Relaxed structures: P-4m2 Si3Ge(110) [diamond structure (100)] on I4/mmm BaO2(001)

1 cell of Si3Ge(110) on 2 of BaO2(001), with [001] along [110]; the film is strained by −2.0% and −2.5% in the plane and +2.1% along its normal. The learned potential PET-MAD placed the film on the substrate, for up to three pairs of terminations. DFT then relaxed up to 6 Å on each side of the interface, with the rest of the substrate held and the rest of the film rigid, and the same atoms of each slab alone.

The strained slab of P-4m2 Si3Ge(110) [diamond structure (100)] alone (Ge9H4Si27), relaxed in r2SCAN+rVV10:
40
Lattice="3.7904 3.7904 0 -3.7904 3.7904 0 0 0 38.4" pbc="T T F"
Ge 0.059 0.729 6.801
Si -0.868 4.554 6.975
Si 1.345 4.499 7.108
Si 0.132 2.635 8.367
Si 0.057 6.414 8.375
Ge -1.796 2.635 9.818
Si 1.992 2.626 9.84
Si -1.792 4.542 11.228
Si 1.959 4.509 11.222
Ge 0.083 0.733 12.612
Si 0.082 4.524 12.632
Si 0.112 2.64 14.017
Si 0.051 6.408 14.018
Ge -1.812 2.628 15.403
Si 1.977 2.629 15.423
Si -1.783 4.535 16.808
Si 1.946 4.513 16.809
Ge 0.083 0.733 18.194
Si 0.082 4.524 18.214
Si 0.112 2.64 19.599
Si 0.051 6.408 19.6
Ge -1.812 2.628 20.985
Si 1.977 2.629 21.006
Si -1.783 4.535 22.39
Si 1.946 4.513 22.391
Ge 0.083 0.733 23.776
Si 0.082 4.524 23.797
Si 0.104 2.651 25.187
Si 0.064 6.399 25.177
Ge -1.82 2.631 26.585
Si 1.988 2.63 26.567
Si 1.976 4.492 27.97
Si -1.808 4.56 27.972
Si 0.085 4.476 29.312
Ge 0.082 0.829 29.369
H 0.119 5.646 30.218
H 0.12 7.241 30.343
Si 0.047 2.696 30.759
H -1.174 2.696 31.611
H 1.243 2.695 31.641
